Relaxed structures: Zn(0001) on Sn-ended Ti2SnC(0001) (211 MAX structure)

The metal film is strained to fit the substrate, and the learned potential PET-MAD placed it. DFT then relaxed the substrate's upper half and the film's two nearest planes, with the rest of the film rigid.

The strained film alone (52 Zn atoms), relaxed in r2SCAN+rVV10:
52
Lattice="-4.7342 8.1998 0 -9.4684 0 0 0 0 32.6284" pbc="T T F"
Zn -1.529 0.602 19.986
Zn -8.451 1.234 19.973
Zn -5.903 1.867 19.999
Zn -3.345 2.486 20.017
Zn -10.272 3.121 20.021
Zn -7.716 3.756 19.984
Zn -5.167 4.388 19.978
Zn -12.091 5.016 19.994
Zn -9.537 5.648 19.992
Zn -6.983 6.278 20.01
Zn -4.437 6.913 19.977
Zn -11.36 7.544 20.004
Zn -8.804 8.17 20.006
Zn -5.891 7.334 22.337
Zn -5.533 0.395 22.37
Zn -2.977 1.026 22.423
Zn -9.896 1.658 22.372
Zn -7.348 2.292 22.38
Zn -4.802 2.92 22.369
Zn -2.25 3.55 22.373
Zn -9.172 4.182 22.374
Zn -6.621 4.815 22.376
Zn -4.072 5.443 22.381
Zn -10.994 6.077 22.373
Zn -8.442 6.704 22.369
Zn -12.815 7.968 22.385
Zn -1.525 0.607 24.696
Zn -8.444 1.237 24.696
Zn -5.895 1.868 24.696
Zn -3.346 2.499 24.696
Zn -10.265 3.13 24.696
Zn -7.716 3.76 24.696
Zn -5.167 4.391 24.696
Zn -12.086 5.022 24.696
Zn -9.537 5.653 24.696
Zn -6.988 6.283 24.696
Zn -4.438 6.914 24.696
Zn -11.358 7.545 24.696
Zn -8.808 8.176 24.696
Zn -5.531 0.396 27.067
Zn -2.982 1.027 27.067
Zn -9.901 1.658 27.067
Zn -7.352 2.289 27.067
Zn -4.803 2.919 27.067
Zn -2.253 3.55 27.067
Zn -9.173 4.181 27.067
Zn -6.623 4.812 27.067
Zn -4.074 5.442 27.067
Zn -10.993 6.073 27.067
Zn -8.444 6.704 27.067
Zn -5.895 7.335 27.067
Zn -12.814 7.965 27.067

The substrate's slab alone (18 C, 18 Sn and 36 Ti atoms), relaxed in r2SCAN+rVV10:
72
Lattice="-4.7342 8.1998 0 -9.4684 0 0 0 0 32.6284" pbc="T T F"
Ti -9.468 1.822 5.5
Ti -6.312 1.822 5.5
Ti -3.156 1.822 5.5
Ti -11.046 4.556 5.5
Ti -7.89 4.556 5.5
Ti -4.734 4.556 5.5
Ti -12.624 7.289 5.5
Ti -9.468 7.289 5.5
Ti -6.312 7.289 5.5
C -6.312 0 6.545
C -3.156 0 6.545
C 0 0 6.545
C -7.89 2.733 6.545
C -4.734 2.733 6.545
C -1.578 2.733 6.545
C -9.468 5.467 6.545
C -6.312 5.467 6.545
C -3.156 5.467 6.545
Ti -7.89 0.911 7.696
Ti -4.734 0.911 7.696
Ti -1.578 0.911 7.696
Ti -9.468 3.645 7.696
Ti -6.312 3.645 7.696
Ti -3.156 3.645 7.696
Ti -11.046 6.378 7.696
Ti -7.89 6.378 7.696
Ti -4.734 6.378 7.696
Sn -9.468 1.822 10.012
Sn -6.312 1.822 10.012
Sn -3.156 1.822 10.012
Sn -11.046 4.556 10.012
Sn -7.89 4.556 10.012
Sn -4.734 4.556 10.012
Sn -12.624 7.289 10.012
Sn -9.468 7.289 10.012
Sn -6.312 7.289 10.012
Ti -7.89 0.911 12.323
Ti -4.734 0.911 12.323
Ti -1.578 0.911 12.323
Ti -9.468 3.644 12.323
Ti -6.312 3.644 12.323
Ti -3.156 3.644 12.323
Ti -11.046 6.378 12.323
Ti -7.89 6.378 12.323
Ti -4.734 6.378 12.323
C -6.312 0 13.44
C -3.156 0 13.44
C 0 0 13.44
C -7.891 2.733 13.44
C -4.734 2.733 13.44
C -1.578 2.733 13.44
C -9.469 5.467 13.44
C -6.312 5.467 13.44
C -3.156 5.467 13.44
Ti -9.468 1.822 14.539
Ti -6.312 1.822 14.539
Ti -3.156 1.822 14.539
Ti -11.046 4.556 14.539
Ti -7.89 4.556 14.539
Ti -4.734 4.556 14.539
Ti -12.624 7.289 14.539
Ti -9.468 7.289 14.539
Ti -6.312 7.289 14.539
Sn -7.885 0.914 17.037
Sn -4.729 0.914 17.037
Sn -1.573 0.914 17.037
Sn -9.463 3.647 17.037
Sn -6.307 3.647 17.037
Sn -3.151 3.647 17.037
Sn -11.041 6.381 17.037
Sn -7.885 6.381 17.037
Sn -4.729 6.381 17.037

The strained film alone (52 Zn atoms), relaxed in r2SCAN+rVV10:
52
Lattice="-4.7342 8.1998 0 -9.4684 0 0 0 0 32.6284" pbc="T T F"
Zn -4.118 0.149 19.313
Zn -1.569 0.78 19.313
Zn -8.488 1.41 19.313
Zn -5.939 2.041 19.313
Zn -3.39 2.672 19.313
Zn -10.309 3.303 19.313
Zn -7.76 3.933 19.313
Zn -5.211 4.564 19.313
Zn -12.13 5.195 19.313
Zn -9.581 5.826 19.313
Zn -7.031 6.457 19.313
Zn -4.482 7.087 19.313
Zn -11.401 7.718 19.313
Zn -5.574 0.57 21.724
Zn -3.024 1.201 21.724
Zn -9.944 1.831 21.724
Zn -7.394 2.462 21.724
Zn -4.845 3.093 21.724
Zn -2.296 3.724 21.724
Zn -9.215 4.354 21.724
Zn -6.666 4.985 21.724
Zn -4.117 5.616 21.724
Zn -11.036 6.247 21.724
Zn -8.487 6.877 21.724
Zn -5.938 7.508 21.724
Zn -12.857 8.139 21.724
Zn -4.117 0.151 24.074
Zn -1.567 0.782 24.074
Zn -8.487 1.412 24.074
Zn -5.937 2.043 24.074
Zn -3.388 2.674 24.074
Zn -10.307 3.305 24.074
Zn -7.758 3.935 24.074
Zn -5.209 4.566 24.074
Zn -12.128 5.197 24.074
Zn -9.579 5.828 24.074
Zn -7.03 6.458 24.074
Zn -4.481 7.089 24.074
Zn -11.4 7.72 24.074
Zn -5.573 0.571 26.444
Zn -3.024 1.202 26.444
Zn -9.943 1.833 26.444
Zn -7.394 2.464 26.444
Zn -4.845 3.094 26.444
Zn -2.296 3.725 26.444
Zn -9.215 4.356 26.444
Zn -6.666 4.987 26.444
Zn -4.117 5.617 26.444
Zn -11.036 6.248 26.444
Zn -8.487 6.879 26.444
Zn -5.937 7.51 26.444
Zn -12.857 8.14 26.444
